Relaxed surfaces of Cu14ZnIn (P4/mmm)

Miller indices refer to the conventional cell with roughly a = 5.3 Å, c = 7.2 Å. A slab's termination, or an adsorbate's site, needn't be the most stable one. Unless it was free, the lattice is the bulk crystal's, which may come from another functional.

A (001) slab with H added as an adsorbate (Cu56HIn4Zn4), relaxed in RPBE with the first 32 atoms held:
65
Lattice="5.3281 5.3281 0 -5.3281 5.3281 0 0 0 27.2545" pbc="T T F"
Cu -1.336 1.336 5.983
Cu 1.336 1.336 5.983
Cu -3.992 3.992 5.983
Cu -1.336 3.992 5.983
Cu 1.336 3.992 5.983
Cu 3.992 3.992 5.983
Cu -1.336 6.664 5.983
Cu 1.336 6.664 5.983
Cu 0 0 7.664
Cu -2.664 2.664 7.702
Cu 0 2.664 7.692
Cu 2.664 2.664 7.702
Cu -2.664 5.328 7.692
Cu 0 5.328 7.664
Cu 2.664 5.328 7.692
Cu 0 7.992 7.692
Cu -1.306 1.306 9.474
Cu 1.306 1.306 9.474
Cu -4.022 4.022 9.474
Cu -1.306 4.022 9.474
Cu 1.306 4.022 9.474
Cu 4.022 4.022 9.474
Cu -1.306 6.635 9.474
Cu 1.306 6.635 9.474
Zn 0 0 11.409
In -2.664 2.664 11.409
Cu 0 2.664 11.409
In 2.664 2.664 11.409
Cu -2.664 5.328 11.409
Zn 0 5.328 11.409
Cu 2.664 5.328 11.409
Cu 0 7.992 11.409
Cu -1.298 6.628 13.349
Cu -1.298 9.356 13.349
Cu -1.307 4.023 13.357
Cu 1.308 4.033 13.361
Cu -4.02 6.624 13.361
Cu 1.307 6.639 13.364
Cu 4.021 6.633 13.357
Cu 1.307 9.346 13.364
Cu -2.658 2.664 15.138
Cu 0.008 2.664 15.127
Cu -2.657 5.314 15.15
Cu 2.671 5.342 15.15
Cu -2.66 7.992 15.104
Cu -0.005 7.992 15.148
Cu -0.002 5.329 15.151
Cu 5.326 5.327 15.151
Cu -1.305 1.367 16.931
Cu 1.346 1.351 16.907
Cu -1.305 3.961 16.931
Cu 1.346 3.977 16.907
Cu 3.973 3.982 16.904
Cu -1.355 6.674 16.904
Cu 1.336 6.676 16.913
Cu 1.336 9.309 16.913
Cu -2.623 5.314 18.644
Cu 2.705 5.342 18.644
Zn -5.305 5.315 18.731
Zn 0.023 5.342 18.731
Cu -0.033 7.992 18.696
Cu -0.023 2.664 18.805
In 2.661 2.664 19.285
In 2.621 7.992 19.257
H 0.806 2.664 20.189

A (001) slab with O2H added as an adsorbate (Cu56HIn4O2Zn4), relaxed in RPBE with the first 32 atoms held:
67
Lattice="5.3281 5.3281 0 -5.3281 5.3281 0 0 0 27.2545" pbc="T T F"
Cu -1.336 1.336 5.983
Cu 1.336 1.336 5.983
Cu -3.992 3.992 5.983
Cu -1.336 3.992 5.983
Cu 1.336 3.992 5.983
Cu 3.992 3.992 5.983
Cu -1.336 6.664 5.983
Cu 1.336 6.664 5.983
Cu 0 0 7.664
Cu -2.664 2.664 7.702
Cu 0 2.664 7.692
Cu 2.664 2.664 7.702
Cu -2.664 5.328 7.692
Cu 0 5.328 7.664
Cu 2.664 5.328 7.692
Cu 0 7.992 7.692
Cu -1.306 1.306 9.474
Cu 1.306 1.306 9.474
Cu -4.022 4.022 9.474
Cu -1.306 4.022 9.474
Cu 1.306 4.022 9.474
Cu 4.022 4.022 9.474
Cu -1.306 6.635 9.474
Cu 1.306 6.635 9.474
Zn 0 0 11.409
In -2.664 2.664 11.409
Cu 0 2.664 11.409
In 2.664 2.664 11.409
Cu -2.664 5.328 11.409
Zn 0 5.328 11.409
Cu 2.664 5.328 11.409
Cu 0 7.992 11.409
Cu -4.02 4.022 13.357
Cu -1.306 4.021 13.356
Cu 1.307 4.022 13.357
Cu 4.021 4.024 13.353
Cu -4.014 6.633 13.353
Cu -1.302 6.635 13.361
Cu 1.306 6.634 13.366
Cu 4.015 6.633 13.357
Cu 0.002 0.017 15.133
Cu 0.004 2.644 15.133
Cu -2.661 2.67 15.136
Cu 2.663 2.669 15.134
Cu -2.662 5.324 15.145
Cu 0.001 5.312 15.138
Cu 2.664 5.32 15.149
Cu -0.001 8.011 15.136
Cu -1.321 1.334 16.949
Cu 1.321 1.333 16.948
Cu -4.006 4.019 16.917
Cu -1.313 3.954 16.906
Cu 1.32 3.956 16.92
Cu 4.011 4.024 16.914
Cu -1.333 6.672 16.867
Cu 1.336 6.67 16.864
Cu -2.596 5.302 18.617
Cu 2.601 5.314 18.636
Cu 0.004 7.965 18.641
Zn 0 5.363 18.738
Cu 0.003 2.764 18.774
Zn 0.001 10.582 18.871
In -2.608 7.977 19.187
In 2.616 7.978 19.197
O -0.24 1.353 20.325
O 0.892 1.342 21.35
H 0.461 1.882 22.04

A (001) slab with O2H added as an adsorbate (Cu56HIn4O2Zn4), relaxed in RPBE with the first 32 atoms held:
67
Lattice="5.3281 5.3281 0 -5.3281 5.3281 0 0 0 27.2545" pbc="T T F"
Cu -1.336 1.336 5.983
Cu 1.336 1.336 5.983
Cu -3.992 3.992 5.983
Cu -1.336 3.992 5.983
Cu 1.336 3.992 5.983
Cu 3.992 3.992 5.983
Cu -1.336 6.664 5.983
Cu 1.336 6.664 5.983
Cu 0 0 7.664
Cu -2.664 2.664 7.702
Cu 0 2.664 7.692
Cu 2.664 2.664 7.702
Cu -2.664 5.328 7.692
Cu 0 5.328 7.664
Cu 2.664 5.328 7.692
Cu 0 7.992 7.692
Cu -1.306 1.306 9.474
Cu 1.306 1.306 9.474
Cu -4.022 4.022 9.474
Cu -1.306 4.022 9.474
Cu 1.306 4.022 9.474
Cu 4.022 4.022 9.474
Cu -1.306 6.635 9.474
Cu 1.306 6.635 9.474
Zn 0 0 11.409
In -2.664 2.664 11.409
Cu 0 2.664 11.409
In 2.664 2.664 11.409
Cu -2.664 5.328 11.409
Zn 0 5.328 11.409
Cu 2.664 5.328 11.409
Cu 0 7.992 11.409
Cu 1.31 4.028 13.347
Cu -1.308 1.308 13.363
Cu -1.312 4.022 13.359
Cu 4.024 4.025 13.36
Cu -4.021 6.628 13.353
Cu -1.308 6.629 13.354
Cu 1.305 6.637 13.357
Cu 1.305 9.348 13.362
Cu 0.006 0.011 15.14
Cu -2.659 2.667 15.135
Cu 0.016 2.682 15.133
Cu 2.648 2.663 15.12
Cu 0.005 5.31 15.139
Cu 2.652 5.333 15.148
Cu -0.004 7.98 15.133
Cu -2.664 5.321 15.152
Cu -1.311 1.366 16.879
Cu 1.336 1.364 16.939
Cu -1.337 6.648 16.88
Cu 1.32 6.66 16.917
Cu -1.343 9.309 16.864
Cu 1.334 9.311 16.88
Cu -1.313 3.985 16.963
Cu 1.326 3.98 16.974
Cu 2.773 5.373 18.597
Cu -2.64 5.369 18.658
Cu -0.066 7.99 18.652
Zn 0.051 10.592 18.737
Cu -0.136 2.524 18.769
Zn 0.035 5.36 18.81
In 2.532 8.03 19.214
In 2.661 2.707 19.265
O 0.755 2.959 20.582
O 0.502 4.423 20.911
H -0.327 4.32 21.421

A (001) slab with O2H added as an adsorbate (Cu56HIn4O2Zn4), relaxed in RPBE with the first 32 atoms held:
67
Lattice="5.3281 5.3281 0 -5.3281 5.3281 0 0 0 27.2545" pbc="T T F"
Cu -1.336 1.336 5.983
Cu 1.336 1.336 5.983
Cu -3.992 3.992 5.983
Cu -1.336 3.992 5.983
Cu 1.336 3.992 5.983
Cu 3.992 3.992 5.983
Cu -1.336 6.664 5.983
Cu 1.336 6.664 5.983
Cu 0 0 7.664
Cu -2.664 2.664 7.702
Cu 0 2.664 7.692
Cu 2.664 2.664 7.702
Cu -2.664 5.328 7.692
Cu 0 5.328 7.664
Cu 2.664 5.328 7.692
Cu 0 7.992 7.692
Cu -1.306 1.306 9.474
Cu 1.306 1.306 9.474
Cu -4.022 4.022 9.474
Cu -1.306 4.022 9.474
Cu 1.306 4.022 9.474
Cu 4.022 4.022 9.474
Cu -1.306 6.635 9.474
Cu 1.306 6.635 9.474
Zn 0 0 11.409
In -2.664 2.664 11.409
Cu 0 2.664 11.409
In 2.664 2.664 11.409
Cu -2.664 5.328 11.409
Zn 0 5.328 11.409
Cu 2.664 5.328 11.409
Cu 0 7.992 11.409
Cu 1.304 4.031 13.347
Cu -4.024 6.625 13.35
Cu -4.023 4.022 13.366
Cu -1.306 4.027 13.359
Cu 4.027 4.029 13.356
Cu -1.301 6.628 13.355
Cu 1.306 6.636 13.366
Cu 4.023 6.631 13.36
Cu -2.647 2.665 15.117
Cu 0.02 2.668 15.135
Cu 2.648 2.666 15.117
Cu -0.017 7.992 15.135
Cu 0.004 0.015 15.159
Cu -2.664 5.341 15.151
Cu 0.005 5.312 15.158
Cu 2.66 5.314 15.15
Cu -1.323 1.36 16.91
Cu -3.982 3.983 16.868
Cu -1.322 3.97 16.924
Cu 3.98 3.991 16.902
Cu -1.346 6.666 16.898
Cu 1.345 6.674 16.871
Cu 1.331 1.366 16.971
Cu 1.331 3.963 16.983
Cu -2.654 5.308 18.633
Cu 2.684 5.365 18.631
Cu 0.005 7.992 18.623
Zn 0.011 5.361 18.733
Zn 0.012 10.621 18.729
Cu -0.067 2.646 18.776
In -2.59 7.993 19.248
In 2.591 8.002 19.241
O 0.491 2.778 21.062
O 1.967 2.777 21.259
H 0.257 1.938 21.505

A (101) slab with H added as an adsorbate (Cu56HIn4Zn4), relaxed in RPBE with the first 32 atoms held:
65
Lattice="5.3281 9.139 0 -5.3281 9.139 0 0 0 20.9261" pbc="T T F"
In -2.664 10.579 5.485
In 2.664 10.579 5.485
Cu 0 1.459 6.042
Cu -1.315 3.769 6.046
Cu 1.315 3.769 6.046
Cu -2.664 5.994 6.002
Cu 0 5.992 5.974
Cu 2.664 5.994 6.002
Cu -4.013 8.236 6
Cu -1.315 8.236 6
Cu 1.315 8.236 6
Cu 4.013 8.236 6
Cu 0 10.598 6.042
Cu -1.315 12.908 6.046
Cu 1.315 12.908 6.046
Cu 0 15.131 5.974
Cu -1.306 6.715 8.043
Cu 1.306 6.715 8.043
Cu -1.306 15.854 8.043
Cu 1.306 15.854 8.043
Cu 0 4.48 8.11
Cu -2.664 9.049 8.11
Zn 0 9.049 8.11
Cu 2.664 9.049 8.11
Cu -2.664 13.619 8.11
Cu 0 13.619 8.11
Cu 2.664 13.619 8.11
Zn 0 18.188 8.11
Cu -1.306 2.244 8.177
Cu 1.306 2.244 8.177
Cu -1.306 11.383 8.177
Cu 1.306 11.383 8.177
Cu -1.312 5.139 10.243
Cu 1.306 5.125 10.216
Cu -2.664 12.068 10.25
Cu 2.664 12.068 10.25
Cu -1.306 14.264 10.216
Cu 1.312 14.278 10.243
Cu -0.002 2.933 10.269
In -2.664 7.464 10.259
Cu -0.013 7.472 10.261
In 2.664 7.464 10.284
Cu -4.016 9.833 10.284
Cu -1.313 9.833 10.284
Cu 1.308 9.846 10.262
Cu 4.02 9.846 10.262
Cu 0.002 12.072 10.269
Cu 0.013 16.611 10.261
Cu -1.344 3.649 12.347
Cu 1.333 3.637 12.348
Cu 2.664 10.514 12.344
Cu -1.333 12.776 12.348
Cu 1.344 12.788 12.347
Cu 0.001 1.39 12.364
Cu -2.664 10.546 12.352
Cu -0.001 10.529 12.364
Cu -2.664 5.898 12.526
Zn 0.03 5.926 12.499
Cu 2.664 5.86 12.451
Cu -4.019 8.26 12.52
Cu -1.309 8.26 12.52
Cu 1.281 8.278 12.453
Cu 4.047 8.278 12.453
Zn -0.03 15.065 12.499
H -2.664 7.48 13.333

A (101) slab with H added as an adsorbate (Cu56HIn4Zn4), relaxed in RPBE with the first 32 atoms held:
65
Lattice="5.3281 9.139 0 -5.3281 9.139 0 0 0 20.9261" pbc="T T F"
Zn 0 5.967 5.902
Cu -4.028 8.292 5.945
Cu -1.3 8.292 5.945
Cu 1.3 8.292 5.945
Cu 4.028 8.292 5.945
Zn 0 15.106 5.902
Cu 0 1.413 6.032
Cu -2.664 5.896 5.969
Cu 2.664 5.896 5.969
Cu -2.664 10.533 6.04
Cu 2.664 10.533 6.04
Cu 0 10.552 6.032
Cu -1.338 3.656 6.068
Cu 1.338 3.656 6.068
Cu -1.338 12.795 6.068
Cu 1.338 12.795 6.068
Cu -4.022 9.86 8.126
Cu -1.306 9.86 8.126
Cu 1.306 9.86 8.126
Cu 4.022 9.86 8.126
Cu 0 2.926 8.152
Cu -1.306 5.132 8.177
Cu 1.306 5.132 8.177
In -2.664 7.496 8.152
Cu 0 7.496 8.152
In 2.664 7.496 8.152
Cu -2.664 12.065 8.152
Cu 0 12.065 8.152
Cu 2.664 12.065 8.152
Cu -1.306 14.271 8.177
Cu 1.306 14.271 8.177
Cu 0 16.635 8.152
Cu -1.333 11.357 10.248
Cu 1.333 11.357 10.248
Cu 0 4.44 10.254
Cu -2.665 9.132 10.33
Zn 0 9.068 10.266
Cu 2.665 9.132 10.33
Cu -3.997 11.371 10.272
Cu 3.997 11.371 10.272
Cu -2.682 13.589 10.287
Cu 0 13.581 10.279
Cu 2.682 13.589 10.287
Cu -1.3 15.844 10.336
Cu 1.3 15.844 10.336
Zn 0 18.202 10.26
Cu -1.29 6.698 10.355
Cu 1.29 6.698 10.355
Cu 0 1.411 12.374
Cu -1.302 3.772 12.427
Cu 1.302 3.772 12.427
Cu -2.688 6.003 12.362
Cu 2.688 6.003 12.362
Cu -4.014 8.24 12.372
Cu -1.306 8.241 12.369
Cu 1.306 8.241 12.369
Cu 4.014 8.24 12.372
Cu 0 10.597 12.378
Cu -1.322 12.901 12.356
Cu 1.322 12.901 12.356
Cu 0 15.125 12.397
Cu 0 5.988 12.464
In -2.664 10.581 12.956
In 2.664 10.581 12.956
H 0 4.503 13.359

A (101) slab with O2H added as an adsorbate (Cu56HIn4O2Zn4), relaxed in RPBE with the first 32 atoms held:
67
Lattice="5.3281 9.139 0 -5.3281 9.139 0 0 0 20.9261" pbc="T T F"
In -2.664 10.579 5.485
In 2.664 10.579 5.485
Cu 0 1.459 6.042
Cu -1.315 3.769 6.046
Cu 1.315 3.769 6.046
Cu -2.664 5.994 6.002
Cu 0 5.992 5.974
Cu 2.664 5.994 6.002
Cu -4.013 8.236 6
Cu -1.315 8.236 6
Cu 1.315 8.236 6
Cu 4.013 8.236 6
Cu 0 10.598 6.042
Cu -1.315 12.908 6.046
Cu 1.315 12.908 6.046
Cu 0 15.131 5.974
Cu -1.306 6.715 8.043
Cu 1.306 6.715 8.043
Cu -1.306 15.854 8.043
Cu 1.306 15.854 8.043
Cu 0 4.48 8.11
Cu -2.664 9.049 8.11
Zn 0 9.049 8.11
Cu 2.664 9.049 8.11
Cu -2.664 13.619 8.11
Cu 0 13.619 8.11
Cu 2.664 13.619 8.11
Zn 0 18.188 8.11
Cu -1.306 2.244 8.177
Cu 1.306 2.244 8.177
Cu -1.306 11.383 8.177
Cu 1.306 11.383 8.177
Cu -0.008 2.946 10.249
Cu -1.307 5.137 10.211
Cu 1.314 5.142 10.244
Cu 0.006 7.472 10.217
Cu -2.67 12.081 10.238
Cu 2.665 12.083 10.236
Cu 1.296 14.278 10.222
In -2.656 7.471 10.272
In 2.677 7.467 10.324
Cu 4.021 9.842 10.288
Cu -4.023 9.855 10.255
Cu -1.309 9.851 10.26
Cu 1.312 9.854 10.255
Cu 0.001 12.077 10.26
Cu -1.299 14.286 10.264
Cu 0 16.601 10.289
Cu 1.301 3.625 12.339
Cu -1.347 3.658 12.334
Cu -2.668 10.543 12.348
Cu 2.633 10.566 12.342
Cu -1.349 12.734 12.313
Cu 1.341 12.78 12.345
Cu 0.013 1.452 12.354
Cu -3.978 8.348 12.422
Cu 1.195 8.342 12.401
Cu -0.015 10.56 12.368
Cu 2.527 5.781 12.496
Cu -2.649 5.88 12.455
Zn -0.052 5.959 12.499
Cu -1.328 8.295 12.473
Cu 4.052 8.455 12.486
Zn 0.125 15.018 12.514
O 3.931 6.758 13.659
O -1.259 15.805 15.183
H 3.218 7.073 15.435

A (101) slab with O2H added as an adsorbate (Cu56HIn4O2Zn4), relaxed in RPBE with the first 32 atoms held:
67
Lattice="5.3281 9.139 0 -5.3281 9.139 0 0 0 20.9261" pbc="T T F"
In -2.664 10.579 5.485
In 2.664 10.579 5.485
Cu 0 1.459 6.042
Cu -1.315 3.769 6.046
Cu 1.315 3.769 6.046
Cu -2.664 5.994 6.002
Cu 0 5.992 5.974
Cu 2.664 5.994 6.002
Cu -4.013 8.236 6
Cu -1.315 8.236 6
Cu 1.315 8.236 6
Cu 4.013 8.236 6
Cu 0 10.598 6.042
Cu -1.315 12.908 6.046
Cu 1.315 12.908 6.046
Cu 0 15.131 5.974
Cu -1.306 6.715 8.043
Cu 1.306 6.715 8.043
Cu -1.306 15.854 8.043
Cu 1.306 15.854 8.043
Cu 0 4.48 8.11
Cu -2.664 9.049 8.11
Zn 0 9.049 8.11
Cu 2.664 9.049 8.11
Cu -2.664 13.619 8.11
Cu 0 13.619 8.11
Cu 2.664 13.619 8.11
Zn 0 18.188 8.11
Cu -1.306 2.244 8.177
Cu 1.306 2.244 8.177
Cu -1.306 11.383 8.177
Cu 1.306 11.383 8.177
Cu -1.301 5.144 10.217
Cu 1.305 5.136 10.209
Cu 4.017 9.841 10.249
Cu 2.665 12.079 10.244
Cu -1.305 14.276 10.208
Cu 1.302 14.284 10.217
Cu 0.001 2.94 10.26
In -2.664 7.494 10.319
Cu -0.011 7.492 10.278
In 2.664 7.458 10.269
Cu 1.313 9.842 10.251
Cu -4.012 9.852 10.291
Cu -1.312 9.852 10.289
Cu -2.663 12.06 10.27
Cu -0.001 12.079 10.262
Cu 0.01 16.629 10.273
Cu -0.055 1.422 12.33
Cu -1.328 3.64 12.347
Cu 1.327 3.667 12.335
Cu 2.667 10.528 12.345
Cu 0.061 10.564 12.333
Cu -1.325 12.811 12.334
Cu 1.333 12.779 12.346
Cu -2.664 5.783 12.405
Cu -2.654 10.633 12.387
Zn 0.03 5.921 12.511
Cu 2.663 5.878 12.459
Cu -4.179 8.21 12.51
Cu -1.152 8.223 12.508
Cu 1.356 8.278 12.467
Cu 3.973 8.278 12.468
Zn -0.031 15.057 12.512
O -2.662 8.976 13.637
O -2.562 8.909 15.174
H -3.244 9.569 15.405

A (101) slab with O2H added as an adsorbate (Cu56HIn4O2Zn4), relaxed in RPBE with the first 32 atoms held:
67
Lattice="5.3281 9.139 0 -5.3281 9.139 0 0 0 20.9261" pbc="T T F"
In -2.664 10.579 5.485
In 2.664 10.579 5.485
Cu 0 1.459 6.042
Cu -1.315 3.769 6.046
Cu 1.315 3.769 6.046
Cu -2.664 5.994 6.002
Cu 0 5.992 5.974
Cu 2.664 5.994 6.002
Cu -4.013 8.236 6
Cu -1.315 8.236 6
Cu 1.315 8.236 6
Cu 4.013 8.236 6
Cu 0 10.598 6.042
Cu -1.315 12.908 6.046
Cu 1.315 12.908 6.046
Cu 0 15.131 5.974
Cu -1.306 6.715 8.043
Cu 1.306 6.715 8.043
Cu -1.306 15.854 8.043
Cu 1.306 15.854 8.043
Cu 0 4.48 8.11
Cu -2.664 9.049 8.11
Zn 0 9.049 8.11
Cu 2.664 9.049 8.11
Cu -2.664 13.619 8.11
Cu 0 13.619 8.11
Cu 2.664 13.619 8.11
Zn 0 18.188 8.11
Cu -1.306 2.244 8.177
Cu 1.306 2.244 8.177
Cu -1.306 11.383 8.177
Cu 1.306 11.383 8.177
Cu -1.311 5.134 10.202
Cu 1.31 5.146 10.246
Cu -2.664 12.079 10.245
Cu 2.663 12.079 10.237
Cu -1.313 14.285 10.246
Cu 1.31 14.273 10.201
Cu 0.001 2.943 10.258
In -2.665 7.467 10.271
Cu 0.01 7.485 10.266
In 2.666 7.475 10.325
Cu 1.305 9.843 10.28
Cu 4.022 9.846 10.278
Cu -4.014 9.855 10.257
Cu -1.316 9.855 10.257
Cu -0.002 12.082 10.258
Cu -0.011 16.626 10.262
Cu 1.326 3.63 12.344
Cu -1.342 3.654 12.338
Cu -2.663 10.539 12.348
Cu 2.664 10.587 12.317
Cu -1.328 12.773 12.345
Cu 1.339 12.793 12.337
Cu 0.027 1.435 12.356
Cu -0.025 10.57 12.354
Zn 0.066 15.064 12.446
Cu 2.654 5.768 12.514
Cu -2.666 5.884 12.459
Zn -0.072 5.921 12.456
Cu -3.988 8.297 12.463
Cu -1.339 8.298 12.46
Cu 1.193 8.348 12.497
Cu 4.142 8.363 12.497
O 2.659 7.506 13.677
O 2.507 7.577 15.202
H 3.35 7.161 15.467

A (001) slab with O added as an adsorbate (Cu56In4OZn4), relaxed in RPBE with the first 32 atoms held:
65
Lattice="5.3281 5.3281 0 -5.3281 5.3281 0 0 0 27.2545" pbc="T T F"
In -2.664 2.664 5.578
In 2.664 2.664 5.578
Zn 0 0 6.044
Zn 0 5.328 6.044
Cu 0 2.664 6.112
Cu -2.664 5.328 6.112
Cu 2.664 5.328 6.112
Cu 0 7.992 6.112
Cu -1.337 1.337 7.867
Cu 1.337 1.337 7.867
Cu -3.991 3.991 7.867
Cu -1.337 3.991 7.867
Cu 1.337 3.991 7.867
Cu 3.991 3.991 7.867
Cu -1.337 6.665 7.867
Cu 1.337 6.665 7.867
Cu 0 0 9.633
Cu -2.664 2.664 9.633
Cu 0 2.664 9.633
Cu 2.664 2.664 9.633
Cu -2.664 5.328 9.633
Cu 0 5.328 9.633
Cu 2.664 5.328 9.633
Cu 0 7.992 9.633
Cu -1.306 1.306 11.409
Cu 1.306 1.306 11.409
Cu -4.022 4.022 11.409
Cu -1.306 4.022 11.409
Cu 1.306 4.022 11.409
Cu 4.022 4.022 11.409
Cu -1.306 6.635 11.409
Cu 1.306 6.635 11.409
Zn 0 0 13.343
Cu 0.003 2.664 13.347
Cu -2.664 5.331 13.347
Zn 0 5.328 13.343
Cu 2.664 5.325 13.347
Cu -0.003 7.992 13.347
In -2.664 2.664 13.383
In 2.664 2.664 13.37
Cu -1.28 1.28 15.294
Cu 1.301 1.301 15.303
Cu -4.048 4.048 15.294
Cu -1.28 4.048 15.294
Cu 1.301 4.028 15.303
Cu 4.028 4.028 15.303
Cu -1.301 6.629 15.303
Cu 1.28 6.609 15.294
Cu -2.664 2.664 16.962
Cu -0.016 2.664 17.085
Cu 2.664 2.664 17.073
Cu -2.664 5.312 17.085
Cu 2.664 5.344 17.085
Cu 0.016 7.992 17.085
Cu 0 0 17.179
Cu 0 5.328 17.179
Cu 1.344 1.344 18.798
Cu 1.344 3.984 18.798
Cu 3.984 3.984 18.798
Cu -1.344 6.672 18.798
Cu -1.333 1.333 18.873
Cu -3.995 3.995 18.873
Cu -1.333 3.995 18.873
Cu 1.333 6.661 18.873
O -2.664 2.664 19.639

A (001) slab with O added as an adsorbate (Cu56In4OZn4), relaxed in RPBE with the first 32 atoms held:
65
Lattice="5.3281 5.3281 0 -5.3281 5.3281 0 0 0 27.2545" pbc="T T F"
Cu -1.336 1.336 5.983
Cu 1.336 1.336 5.983
Cu -3.992 3.992 5.983
Cu -1.336 3.992 5.983
Cu 1.336 3.992 5.983
Cu 3.992 3.992 5.983
Cu -1.336 6.664 5.983
Cu 1.336 6.664 5.983
Cu 0 0 7.664
Cu -2.664 2.664 7.702
Cu 0 2.664 7.692
Cu 2.664 2.664 7.702
Cu -2.664 5.328 7.692
Cu 0 5.328 7.664
Cu 2.664 5.328 7.692
Cu 0 7.992 7.692
Cu -1.306 1.306 9.474
Cu 1.306 1.306 9.474
Cu -4.022 4.022 9.474
Cu -1.306 4.022 9.474
Cu 1.306 4.022 9.474
Cu 4.022 4.022 9.474
Cu -1.306 6.635 9.474
Cu 1.306 6.635 9.474
Zn 0 0 11.409
In -2.664 2.664 11.409
Cu 0 2.664 11.409
In 2.664 2.664 11.409
Cu -2.664 5.328 11.409
Zn 0 5.328 11.409
Cu 2.664 5.328 11.409
Cu 0 7.992 11.409
Cu -4.028 4.028 13.344
Cu -1.31 1.31 13.368
Cu -1.3 4.024 13.357
Cu 1.307 4.021 13.353
Cu -4.017 6.638 13.359
Cu -1.306 6.634 13.366
Cu 1.304 6.628 13.357
Cu -1.31 9.345 13.359
Cu -2.687 2.687 15.111
Cu 2.66 2.668 15.146
Cu -5.324 5.324 15.129
Cu -2.663 5.329 15.136
Cu 0.008 5.32 15.149
Cu -0.001 7.991 15.136
Cu 0.028 2.682 15.15
Cu 2.647 5.3 15.15
Cu -1.347 1.347 16.81
Cu 1.322 1.322 16.926
Cu -4.004 4.004 16.913
Cu -1.357 3.962 16.902
Cu 4.006 4.006 16.926
Cu -1.334 6.662 16.867
Cu 1.366 6.685 16.902
Cu 1.345 3.983 16.989
Cu -2.599 5.344 18.646
Cu -0.016 7.927 18.646
Cu -0.071 2.672 18.691
Zn 0.011 5.317 18.725
Cu 2.656 5.399 18.691
Zn -5.258 5.258 18.823
In 2.652 2.676 19.181
In -2.808 2.808 19.502
O -1.21 1.21 19.679

A (101) slab with O added as an adsorbate (Cu56In4OZn4), relaxed in RPBE with the first 32 atoms held:
65
Lattice="5.3281 9.139 0 -5.3281 9.139 0 0 0 20.9261" pbc="T T F"
In -2.664 10.579 5.485
In 2.664 10.579 5.485
Cu 0 1.459 6.042
Cu -1.315 3.769 6.046
Cu 1.315 3.769 6.046
Cu -2.664 5.994 6.002
Cu 0 5.992 5.974
Cu 2.664 5.994 6.002
Cu -4.013 8.236 6
Cu -1.315 8.236 6
Cu 1.315 8.236 6
Cu 4.013 8.236 6
Cu 0 10.598 6.042
Cu -1.315 12.908 6.046
Cu 1.315 12.908 6.046
Cu 0 15.131 5.974
Cu -1.306 6.715 8.043
Cu 1.306 6.715 8.043
Cu -1.306 15.854 8.043
Cu 1.306 15.854 8.043
Cu 0 4.48 8.11
Cu -2.664 9.049 8.11
Zn 0 9.049 8.11
Cu 2.664 9.049 8.11
Cu -2.664 13.619 8.11
Cu 0 13.619 8.11
Cu 2.664 13.619 8.11
Zn 0 18.188 8.11
Cu -1.306 2.244 8.177
Cu 1.306 2.244 8.177
Cu -1.306 11.383 8.177
Cu 1.306 11.383 8.177
Cu -1.305 5.14 10.207
Cu 1.302 5.147 10.217
Cu -2.664 12.081 10.248
Cu -1.302 14.286 10.217
Cu 1.305 14.279 10.207
Cu -0.006 2.942 10.266
In -2.664 7.463 10.269
Cu 0.018 7.5 10.296
In 2.664 7.487 10.307
Cu -4.02 9.847 10.252
Cu -1.308 9.847 10.252
Cu 1.313 9.856 10.278
Cu 4.015 9.856 10.278
Cu 0.006 12.081 10.266
Cu 2.664 12.055 10.284
Cu -0.018 16.639 10.296
Cu 0.057 1.43 12.334
Cu 1.328 3.65 12.35
Cu -1.334 3.676 12.338
Cu -2.664 10.526 12.344
Cu -0.057 10.569 12.334
Cu -1.328 12.789 12.35
Cu 1.334 12.815 12.338
Cu 2.664 5.792 12.418
Cu 2.664 10.613 12.442
Cu -2.664 5.889 12.464
Zn -0.023 5.936 12.513
Cu -3.996 8.279 12.459
Cu -1.332 8.279 12.459
Zn 0.023 15.075 12.513
Cu 1.202 8.236 12.568
Cu 4.126 8.236 12.568
O 2.664 9.023 13.51

A (101) slab with O added as an adsorbate (Cu56In4OZn4), relaxed in RPBE with the first 32 atoms held:
65
Lattice="5.3281 9.139 0 -5.3281 9.139 0 0 0 20.9261" pbc="T T F"
In -2.664 10.579 5.485
In 2.664 10.579 5.485
Cu 0 1.459 6.042
Cu -1.315 3.769 6.046
Cu 1.315 3.769 6.046
Cu -2.664 5.994 6.002
Cu 0 5.992 5.974
Cu 2.664 5.994 6.002
Cu -4.013 8.236 6
Cu -1.315 8.236 6
Cu 1.315 8.236 6
Cu 4.013 8.236 6
Cu 0 10.598 6.042
Cu -1.315 12.908 6.046
Cu 1.315 12.908 6.046
Cu 0 15.131 5.974
Cu -1.306 6.715 8.043
Cu 1.306 6.715 8.043
Cu -1.306 15.854 8.043
Cu 1.306 15.854 8.043
Cu 0 4.48 8.11
Cu -2.664 9.049 8.11
Zn 0 9.049 8.11
Cu 2.664 9.049 8.11
Cu -2.664 13.619 8.11
Cu 0 13.619 8.11
Cu 2.664 13.619 8.11
Zn 0 18.188 8.11
Cu -1.306 2.244 8.177
Cu 1.306 2.244 8.177
Cu -1.306 11.383 8.177
Cu 1.306 11.383 8.177
Cu -1.305 5.138 10.232
Cu -2.662 12.084 10.233
Cu 2.657 12.08 10.237
Cu -1.304 14.274 10.207
Cu 0.007 16.612 10.225
Cu 0.001 2.941 10.262
Cu 1.273 5.153 10.253
In -2.651 7.468 10.322
Cu 0.002 7.47 10.252
In 2.668 7.466 10.276
Cu -1.305 9.824 10.299
Cu -4.014 9.854 10.258
Cu 1.301 9.853 10.254
Cu 4.017 9.852 10.257
Cu -0.006 12.082 10.252
Cu 1.324 14.288 10.256
Cu -1.352 3.593 12.306
Cu 1.349 3.636 12.344
Cu 2.653 10.542 12.341
Cu -2.678 10.556 12.335
Cu -1.338 12.791 12.333
Cu 1.311 12.784 12.336
Cu -0.012 1.419 12.363
Cu 2.684 5.867 12.447
Cu -4.132 8.339 12.415
Cu 1.347 8.349 12.421
Cu 0 10.575 12.354
Cu 4.001 8.286 12.471
Zn -0.034 15.089 12.495
Cu -2.761 5.822 12.569
Cu -1.299 8.401 12.559
Zn 0.15 5.852 12.667
O -1.341 6.729 13.513
